Relaxed structures from a DFT study of gaseous SiH(SH); name: hydrido(sulfanyl)silicon

They can include metastable forms and fragments. An ion may have rearranged or come apart. Learned potentials proposed many of the starting structures.

The neutral form of SiH(SH) (2 H, 1 S and 1 Si atoms, singlet), relaxed in ωB97X-D3(BJ):
4
pbc="F F F"
Si -0.424 -1.011 0.005
H 0.921 -1.507 0.506
S 0.311 0.965 -0.033
H -0.809 1.554 -0.479

The cation of SiH(SH) (2 H, 1 S and 1 Si atoms, charge +1, doublet), relaxed in ωB97X-D3(BJ):
4
pbc="F F F"
Si -0.296 -0.831 0.006
H 0.675 -1.862 0.463
S 0.383 1.078 0
H -0.762 1.615 -0.468

The anion of SiH(SH) (2 H, 1 S and 1 Si atoms, charge -1, doublet), relaxed in ωB97X-D3(BJ):
4
pbc="F F F"
Si -0.434 -1.09 0.012
H 0.943 -1.548 0.522
S 0.313 1.042 -0.046
H -0.822 1.596 -0.488
